Relaxed structures from a DFT study of Sc substituting for Al at the coincidence interface of Al3Sc(111) with Ti-terminated TiN(111)

They can include metastable forms and reference structures, such as a clean host or a free molecule. Learned potentials proposed many of the starting structures, and made any amorphous part.

A periodic cell (Al53N36Sc19Ti48), relaxed in r2SCAN with the first 36 atoms held:
156
Lattice="8.6688 5.0049 0 -8.6688 5.0049 0 0 0 23.9776" pbc="T T T"
N -1.446 0.846 19.349
N 1.444 0.838 19.344
N -2.883 3.336 19.349
N -0.008 3.336 19.349
N 2.896 3.336 19.349
N 5.771 3.336 19.349
N -1.446 5.843 19.344
N 4.334 5.843 19.344
N -4.335 5.851 19.349
N 1.444 5.851 19.349
N 0.007 8.341 19.349
N 2.882 8.341 19.349
Ti 0.006 0.008 20.512
Ti 1.444 2.498 20.512
Ti -5.787 5.013 20.512
Ti -2.884 5.012 20.512
Ti -0.008 5.012 20.512
Ti 2.896 5.012 20.512
Ti 5.772 5.012 20.512
Ti -1.446 7.503 20.512
Ti 4.334 7.503 20.512
Ti -1.446 2.506 20.576
Ti 4.334 2.506 20.576
Ti 1.444 7.511 20.576
Al 0.046 1.645 22.808
Al 2.842 1.645 22.808
Al -7.225 4.228 22.808
Al -1.446 4.228 22.808
Al 4.334 4.228 22.808
Al -2.844 6.65 22.808
Al -0.047 6.65 22.808
Al 5.732 6.65 22.808
Al 2.936 6.65 22.808
Sc -4.335 4.174 23
Sc 1.444 4.174 23
Sc 7.223 4.174 23
Al 0.021 0.013 1.292
Sc -1.444 2.503 1.276
Al 1.448 2.475 1.287
Al -5.794 5.015 1.294
Al -2.87 5.017 1.293
Al -0.018 5.018 1.288
Al 2.915 5.019 1.287
Al 5.766 5.017 1.295
Sc -4.328 7.507 1.273
Al -1.442 7.486 1.292
Sc 1.448 7.51 1.276
Al 4.337 7.486 1.292
Sc 1.447 0.836 3.644
Al 2.912 3.327 3.644
Sc -1.443 5.84 3.636
Sc 4.337 5.84 3.643
Al -1.443 0.838 3.658
Al -5.779 3.338 3.659
Al -2.882 3.335 3.662
Al -0.007 3.333 3.651
Al -4.329 5.842 3.659
Al 1.447 5.851 3.651
Al -2.887 8.339 3.66
Al 0.008 8.34 3.661
Al -2.884 1.67 6.012
Al -0.001 1.68 6.02
Sc 1.492 4.147 5.973
Al -7.218 4.172 6.011
Sc -4.337 4.163 6.038
Al -1.437 4.155 6.015
Al 4.356 4.158 6.015
Sc 7.233 4.183 6.038
Al -5.754 6.667 6.015
Al -2.875 6.668 6.029
Al 0.021 6.679 6.015
Al 2.884 6.672 6.021
Sc -1.48 2.442 8.417
Al -4.332 2.53 8.402
Al 1.459 2.491 8.368
Al -5.746 5.016 8.394
Al -2.915 4.98 8.412
Sc 0.024 4.997 8.435
Al 2.914 5.007 8.365
Al 5.789 4.978 8.393
Al 8.653 4.997 8.4
Sc -4.324 7.506 8.407
Al -1.431 7.551 8.413
Sc 1.484 7.577 8.419
Sc -7.231 5.825 10.679
Sc -1.481 5.865 10.717
Sc 4.346 5.858 10.679
Al -5.723 3.369 10.884
Al -2.925 3.365 10.873
Al 0.025 3.352 10.883
Al 2.829 3.376 10.863
Al 5.817 3.374 10.874
Al -4.344 5.795 10.873
Al 1.448 5.818 10.883
Al 7.227 5.783 10.885
Al -0.039 8.365 10.873
Ti -1.45 2.507 13.115
Ti 4.334 2.507 13.11
Ti 1.442 7.517 13.114
Ti -4.338 2.516 13.179
Ti 1.44 2.517 13.165
Ti -5.775 5.011 13.173
Ti -2.898 5.007 13.171
Ti 0.004 5.007 13.182
Ti 2.878 5.009 13.165
Ti 5.78 5.005 13.174
Ti 8.659 5.008 13.179
Ti -1.447 7.52 13.171
N -2.887 1.676 14.337
N -0.009 1.679 14.333
N 2.894 1.68 14.333
N -4.338 4.177 14.341
N -1.448 4.168 14.339
N 1.443 4.176 14.338
N 4.33 4.167 14.333
N 7.22 4.177 14.342
N -2.899 6.683 14.338
N 0.004 6.684 14.339
N 2.88 6.682 14.333
N 1.443 9.176 14.336
Ti -1.446 0.838 15.567
Ti 1.443 0.84 15.562
Ti -5.78 3.342 15.567
Ti -2.894 3.343 15.568
Ti 0 3.341 15.567
Ti 2.885 3.343 15.564
Ti 5.779 3.344 15.565
Ti -4.337 5.841 15.565
Ti -1.448 5.844 15.565
Ti 1.444 5.842 15.567
Ti 4.331 5.843 15.561
Ti -0.005 8.348 15.568
N -0.001 0.005 16.843
N -4.337 2.507 16.843
N -1.447 2.507 16.843
N 1.444 2.507 16.842
N 4.332 2.507 16.842
N -5.781 5.01 16.842
N -2.892 5.01 16.843
N -0.002 5.01 16.843
N 2.888 5.009 16.842
N 5.777 5.009 16.842
N -1.447 7.513 16.843
N 1.443 7.512 16.843
Ti -2.893 1.671 18.118
Ti 0.001 1.672 18.119
Ti 2.886 1.672 18.119
Ti -7.225 4.178 18.119
Ti -4.336 4.176 18.122
Ti -1.447 4.177 18.12
Ti 1.444 4.176 18.122
Ti 4.332 4.178 18.119
Ti 7.223 4.176 18.122
Ti -2.889 6.677 18.118
Ti -0.003 6.677 18.12
Ti 2.89 6.677 18.119

A periodic cell (Al53N36Sc19Ti48), relaxed in r2SCAN with the first 36 atoms held:
156
Lattice="8.6688 5.0049 0 -8.6688 5.0049 0 0 0 23.9776" pbc="T T T"
N -1.446 0.846 19.349
N 1.444 0.838 19.344
N -2.883 3.336 19.349
N -0.008 3.336 19.349
N 2.896 3.336 19.349
N 5.771 3.336 19.349
N -1.446 5.843 19.344
N 4.334 5.843 19.344
N -4.335 5.851 19.349
N 1.444 5.851 19.349
N 0.007 8.341 19.349
N 2.882 8.341 19.349
Ti 0.006 0.008 20.512
Ti 1.444 2.498 20.512
Ti -5.787 5.013 20.512
Ti -2.884 5.012 20.512
Ti -0.008 5.012 20.512
Ti 2.896 5.012 20.512
Ti 5.772 5.012 20.512
Ti -1.446 7.503 20.512
Ti 4.334 7.503 20.512
Ti -1.446 2.506 20.576
Ti 4.334 2.506 20.576
Ti 1.444 7.511 20.576
Al 0.046 1.645 22.808
Al 2.842 1.645 22.808
Al -7.225 4.228 22.808
Al -1.446 4.228 22.808
Al 4.334 4.228 22.808
Al -2.844 6.65 22.808
Al -0.047 6.65 22.808
Al 5.732 6.65 22.808
Al 2.936 6.65 22.808
Sc -4.335 4.174 23
Sc 1.444 4.174 23
Sc 7.223 4.174 23
Al 0.022 0.018 1.288
Sc -1.442 2.507 1.273
Al 1.448 2.483 1.288
Sc 4.337 2.506 1.273
Al -5.795 5.02 1.29
Al -2.868 5.021 1.289
Al -0.016 5.022 1.289
Al 2.912 5.022 1.287
Al 5.764 5.021 1.29
Al -1.443 7.489 1.29
Sc 1.447 7.512 1.272
Al 4.337 7.489 1.289
Sc 1.452 0.841 3.636
Sc -1.439 5.847 3.637
Sc 4.335 5.844 3.633
Al -1.443 0.844 3.651
Al -5.783 3.34 3.657
Al -2.884 3.34 3.652
Al -0.001 3.341 3.653
Al 2.899 3.34 3.653
Al 5.776 3.339 3.657
Al -4.329 5.848 3.654
Al 1.448 5.853 3.652
Al 0.006 8.349 3.655
Al -2.892 1.673 5.988
Al 0.005 1.677 5.998
Al 2.904 1.677 6.008
Al -7.216 4.177 6.009
Sc -4.329 4.178 6.033
Al -1.44 4.181 5.998
Sc 1.454 4.183 6.011
Al 4.34 4.172 6.007
Sc 7.228 4.182 6.032
Al -2.885 6.686 6.009
Al 0.009 6.689 6.009
Al 2.888 6.687 6.008
Sc -1.48 2.489 8.325
Al -4.345 2.527 8.385
Al 1.456 2.507 8.356
Al -5.755 5.004 8.373
Al -2.899 4.993 8.393
Al 0 5.024 8.355
Al 2.854 4.99 8.387
Al 5.786 4.997 8.383
Al 8.649 5.014 8.392
Sc -4.318 7.506 8.394
Al -1.44 7.543 8.375
Sc 1.443 7.536 8.395
Sc -7.176 5.803 10.669
Sc 4.315 5.835 10.659
Sc -1.457 5.911 10.67
Sc 0.013 3.353 10.798
Al -2.945 3.346 10.869
Al 2.871 3.329 10.868
Al -5.723 3.356 10.864
Al 5.817 3.387 10.864
Al -4.323 5.785 10.861
Al 1.423 5.837 10.868
Al 7.197 5.798 10.869
Al -0.048 8.39 10.861
Ti -1.476 2.49 13.148
Ti 2.853 4.99 13.149
Ti -4.322 7.502 13.112
Ti 1.441 7.53 13.112
Ti -0.009 0.027 13.157
Ti 1.462 2.503 13.184
Ti -5.762 5.001 13.17
Ti -2.876 4.992 13.157
Ti 0.004 5.028 13.185
Ti 5.77 5.001 13.175
Ti -1.445 7.533 13.171
Ti 4.322 7.51 13.175
N -2.895 1.671 14.343
N -0.007 1.681 14.349
N -7.226 4.174 14.331
N -4.331 4.172 14.335
N -1.442 4.166 14.348
N 4.325 4.165 14.329
N 7.222 4.181 14.335
N -5.766 6.678 14.341
N -2.892 6.678 14.332
N 0.005 6.691 14.341
N 2.875 6.676 14.33
N 1.44 4.173 14.355
Ti 1.447 0.835 15.564
Ti -5.778 3.341 15.564
Ti -2.899 3.34 15.572
Ti 0.001 3.342 15.572
Ti 2.892 3.338 15.568
Ti 5.78 3.342 15.564
Ti -4.333 5.837 15.563
Ti -1.447 5.846 15.565
Ti 1.443 5.847 15.567
Ti 4.33 5.841 15.559
Ti 7.219 5.836 15.571
Ti -0.005 8.35 15.564
N -0.001 0.006 16.843
N -4.339 2.505 16.844
N -1.448 2.505 16.846
N 1.446 2.505 16.846
N 4.335 2.505 16.842
N -5.778 5.007 16.842
N -2.889 5.008 16.843
N -0.001 5.011 16.846
N 2.885 5.007 16.841
N 5.775 5.007 16.844
N -1.446 7.515 16.843
N 1.443 7.514 16.843
Ti -2.894 1.671 18.119
Ti 0.001 1.672 18.12
Ti 2.887 1.671 18.119
Ti -7.224 4.177 18.119
Ti -4.335 4.175 18.122
Ti -1.446 4.177 18.12
Ti 1.442 4.175 18.122
Ti 4.332 4.177 18.119
Ti 7.222 4.176 18.123
Ti -2.888 6.677 18.118
Ti -0.004 6.677 18.119
Ti 2.89 6.676 18.118

A slab (Al53N36Sc19Ti48, net moment 8.9 μB), relaxed in r2SCAN with the first 36 atoms held:
156
Lattice="8.6688 5.0049 0 -8.6688 5.0049 0 0 0 34.71" pbc="T T F"
N -1.446 0.846 12.681
N 1.444 0.838 12.676
N -2.883 3.336 12.681
N -0.008 3.336 12.681
N 2.896 3.336 12.681
N 5.771 3.336 12.681
N -1.446 5.843 12.676
N 4.333 5.843 12.676
N -4.336 5.851 12.681
N 1.444 5.851 12.681
N 0.006 8.341 12.681
N 2.881 8.341 12.681
Ti 0.006 0.007 13.844
Ti 1.444 2.498 13.844
Ti -5.787 5.012 13.844
Ti -2.884 5.012 13.844
Ti -0.008 5.012 13.844
Ti 2.895 5.012 13.844
Ti 5.772 5.012 13.844
Ti -1.446 7.503 13.844
Ti 4.333 7.503 13.844
Ti -1.446 2.506 13.908
Ti 4.334 2.506 13.908
Ti 1.444 7.511 13.908
Al 0.046 1.645 16.14
Al 2.842 1.645 16.14
Al -7.225 4.228 16.14
Al -1.446 4.228 16.14
Al 4.334 4.228 16.14
Al -2.844 6.65 16.14
Al -0.048 6.65 16.14
Al 5.732 6.65 16.14
Al 2.935 6.65 16.14
Sc -4.336 4.174 16.332
Sc 1.444 4.174 16.332
Sc 7.223 4.174 16.332
Ti 0 0.002 6.499
Ti -4.335 2.505 6.499
Ti -1.445 2.505 6.501
Ti 1.445 2.505 6.499
Ti 4.334 2.505 6.501
Ti -5.78 5.007 6.499
Ti -2.89 5.007 6.499
Ti 0 5.007 6.499
Ti 2.889 5.007 6.499
Ti 5.779 5.007 6.499
Ti -1.445 7.51 6.499
Ti 1.445 7.51 6.501
N -2.89 1.672 7.663
N -0.001 1.672 7.663
N 2.889 1.672 7.662
N -7.225 4.174 7.662
N -4.335 4.174 7.662
N -1.446 4.174 7.662
N 1.444 4.174 7.662
N 4.334 4.174 7.662
N 7.223 4.174 7.662
N -2.89 6.676 7.663
N -0.001 6.677 7.663
N 2.889 6.676 7.663
Ti -1.446 0.837 8.893
Ti 1.444 0.837 8.891
Ti -5.78 3.34 8.893
Ti -2.891 3.34 8.894
Ti 0 3.34 8.893
Ti 2.888 3.34 8.893
Ti 5.779 3.34 8.893
Ti -4.335 5.842 8.893
Ti -1.446 5.842 8.891
Ti 1.444 5.842 8.893
Ti 4.334 5.842 8.891
Ti -0.001 8.345 8.894
N -0.002 0.003 10.173
N -4.335 2.507 10.173
N -1.446 2.506 10.175
N 1.444 2.507 10.173
N 4.334 2.506 10.175
N -5.779 5.008 10.173
N -2.891 5.008 10.173
N 0 5.008 10.173
N 2.888 5.008 10.173
N 5.779 5.008 10.173
N -1.446 7.512 10.173
N 1.444 7.511 10.175
Ti -2.892 1.671 11.452
Ti 0 1.671 11.452
Ti 2.887 1.671 11.452
Ti -7.225 4.176 11.452
Ti -4.336 4.175 11.453
Ti -1.446 4.176 11.452
Ti 1.444 4.175 11.453
Ti 4.333 4.176 11.452
Ti 7.223 4.175 11.453
Ti -2.889 6.676 11.451
Ti -0.002 6.676 11.452
Ti 2.89 6.676 11.451
Al 0.016 0.017 18.609
Sc -1.446 2.507 18.589
Al 1.443 2.485 18.61
Sc 4.333 2.507 18.595
Al -5.798 5.022 18.609
Al -2.873 5.021 18.609
Al -0.018 5.02 18.611
Al 2.906 5.022 18.61
Al 5.76 5.021 18.609
Al -1.446 7.489 18.607
Sc 1.444 7.512 18.589
Al 4.333 7.489 18.609
Al -1.445 0.847 20.98
Sc 1.444 0.844 20.966
Al -5.784 3.341 20.981
Al -2.887 3.342 20.979
Al -0.004 3.344 20.985
Al 2.889 3.343 20.992
Al 5.772 3.342 20.986
Sc -1.449 5.848 20.963
Al 1.443 5.849 20.984
Sc 4.331 5.844 20.967
Al -4.337 5.852 20.984
Al 0.002 8.347 20.979
Al -2.889 1.678 23.335
Al 0.002 1.681 23.343
Al -7.225 4.177 23.336
Sc -4.338 4.176 23.348
Al -1.45 4.18 23.338
Sc 7.225 4.184 23.348
Al -2.897 6.687 23.349
Al -0.004 6.685 23.337
Al 2.887 6.677 23.344
Al 2.889 1.683 23.358
Sc 1.438 4.184 23.372
Al 4.329 4.178 23.359
Al -4.339 2.536 25.728
Sc -1.454 2.515 25.665
Sc 4.336 2.511 25.715
Al -5.763 5.001 25.728
Al -2.916 4.995 25.742
Al 0.008 5.008 25.747
Al 5.801 5.006 25.731
Al 8.648 5.006 25.728
Sc 1.437 7.524 25.663
Al -1.442 7.552 25.742
Al 1.447 2.561 25.8
Al 2.85 4.989 25.803
Sc -7.242 5.814 28.035
Sc -1.451 5.854 28.04
Sc 4.36 5.885 28.036
Al -1.429 0.832 28.166
Al -5.758 3.342 28.166
Al -0.039 3.318 28.2
Al -2.893 3.373 28.18
Al 5.885 3.429 28.158
Al -4.35 5.72 28.154
Al 1.447 5.9 28.199
Al -0.025 8.342 28.178
Sc 2.911 3.337 28.519

A slab (Al53N36Sc19Ti48, net moment 7.5 μB), relaxed in r2SCAN with the first 36 atoms held:
156
Lattice="8.6688 5.0049 0 -8.6688 5.0049 0 0 0 34.71" pbc="T T F"
N -1.446 0.846 12.681
N 1.444 0.838 12.676
N -2.883 3.336 12.681
N -0.008 3.336 12.681
N 2.896 3.336 12.681
N 5.771 3.336 12.681
N -1.446 5.843 12.676
N 4.333 5.843 12.676
N -4.336 5.851 12.681
N 1.444 5.851 12.681
N 0.006 8.341 12.681
N 2.881 8.341 12.681
Ti 0.006 0.007 13.844
Ti 1.444 2.498 13.844
Ti -5.787 5.012 13.844
Ti -2.884 5.012 13.844
Ti -0.008 5.012 13.844
Ti 2.895 5.012 13.844
Ti 5.772 5.012 13.844
Ti -1.446 7.503 13.844
Ti 4.333 7.503 13.844
Ti -1.446 2.506 13.908
Ti 4.334 2.506 13.908
Ti 1.444 7.511 13.908
Al 0.046 1.645 16.14
Al 2.842 1.645 16.14
Al -7.225 4.228 16.14
Al -1.446 4.228 16.14
Al 4.334 4.228 16.14
Al -2.844 6.65 16.14
Al -0.048 6.65 16.14
Al 5.732 6.65 16.14
Al 2.935 6.65 16.14
Sc -4.336 4.174 16.332
Sc 1.444 4.174 16.332
Sc 7.223 4.174 16.332
Ti 0 0.002 6.499
Ti -4.335 2.505 6.499
Ti -1.445 2.505 6.501
Ti 1.445 2.505 6.499
Ti 4.334 2.505 6.501
Ti -5.78 5.007 6.499
Ti -2.89 5.007 6.499
Ti 0 5.007 6.499
Ti 2.889 5.007 6.499
Ti 5.779 5.007 6.499
Ti -1.445 7.51 6.499
Ti 1.445 7.51 6.501
N -2.89 1.672 7.662
N -0.001 1.672 7.662
N 2.889 1.672 7.662
N -7.225 4.174 7.662
N -4.335 4.174 7.662
N -1.445 4.174 7.662
N 1.444 4.174 7.662
N 4.334 4.174 7.662
N 7.223 4.174 7.662
N -2.89 6.677 7.663
N -0.001 6.677 7.662
N 2.889 6.677 7.662
Ti -1.446 0.837 8.893
Ti 1.444 0.837 8.891
Ti -5.78 3.34 8.893
Ti -2.891 3.34 8.893
Ti 0 3.34 8.893
Ti 2.888 3.34 8.893
Ti 5.779 3.34 8.893
Ti -4.335 5.842 8.893
Ti -1.446 5.842 8.891
Ti 1.444 5.842 8.893
Ti 4.334 5.842 8.891
Ti -0.001 8.345 8.893
N -0.002 0.003 10.173
N -4.335 2.507 10.173
N -1.446 2.506 10.175
N 1.444 2.507 10.173
N 4.333 2.506 10.175
N -5.779 5.008 10.173
N -2.891 5.008 10.173
N 0 5.008 10.173
N 2.888 5.008 10.173
N 5.779 5.008 10.173
N -1.446 7.512 10.173
N 1.444 7.511 10.175
Ti -2.892 1.671 11.452
Ti 0 1.671 11.452
Ti 2.887 1.671 11.452
Ti -7.225 4.176 11.451
Ti -4.336 4.175 11.453
Ti -1.446 4.176 11.452
Ti 1.444 4.175 11.453
Ti 4.333 4.176 11.452
Ti 7.223 4.175 11.453
Ti -2.889 6.676 11.451
Ti -0.002 6.676 11.452
Ti 2.89 6.676 11.451
Al 0.014 0.017 18.61
Sc -1.448 2.509 18.591
Al 1.441 2.481 18.605
Sc 4.333 2.508 18.589
Al -5.799 5.02 18.61
Al -2.875 5.023 18.61
Al -0.021 5.023 18.609
Al 2.908 5.025 18.606
Al 5.761 5.022 18.61
Al -1.448 7.491 18.61
Sc 1.442 7.513 18.592
Al 4.332 7.492 18.609
Al -1.451 0.845 20.978
Sc 1.438 0.842 20.965
Al -5.786 3.347 20.979
Al -2.891 3.347 20.986
Al -0.015 3.344 20.982
Al 2.894 3.341 20.97
Al 5.772 3.344 20.985
Al -4.339 5.854 20.984
Sc -1.455 5.851 20.967
Al 1.436 5.857 20.981
Sc 4.329 5.85 20.964
Al -0.005 8.346 20.987
Al -2.897 1.684 23.335
Al -0.012 1.688 23.34
Al 2.894 1.676 23.345
Al -7.234 4.184 23.337
Sc 1.467 4.167 23.315
Al 4.338 4.175 23.347
Al 2.876 6.685 23.341
Sc -4.348 4.182 23.359
Al -1.448 4.189 23.37
Sc 7.216 4.191 23.361
Al -2.895 6.684 23.365
Al -0.009 6.678 23.368
Sc -1.492 2.461 25.686
Al 1.429 2.502 25.709
Sc 4.307 2.526 25.714
Al -4.349 2.556 25.747
Al 2.892 5.036 25.71
Sc 1.467 7.581 25.686
Al -5.759 5.025 25.753
Al -2.938 5.012 25.805
Al 5.781 4.989 25.755
Al 8.622 5.001 25.752
Al -1.468 7.559 25.804
Sc 0.019 5.004 25.885
Sc 1.408 0.846 28.037
Sc 4.315 5.884 28.035
Al -5.777 3.374 28.208
Al -2.931 3.392 28.213
Al 2.782 3.409 28.19
Al 5.771 3.427 28.227
Al -4.407 5.821 28.227
Al 7.202 5.835 28.208
Sc -1.536 5.903 28.232
Al -0.061 8.365 28.207
Al -0.035 3.308 28.286
Al 1.462 5.901 28.282
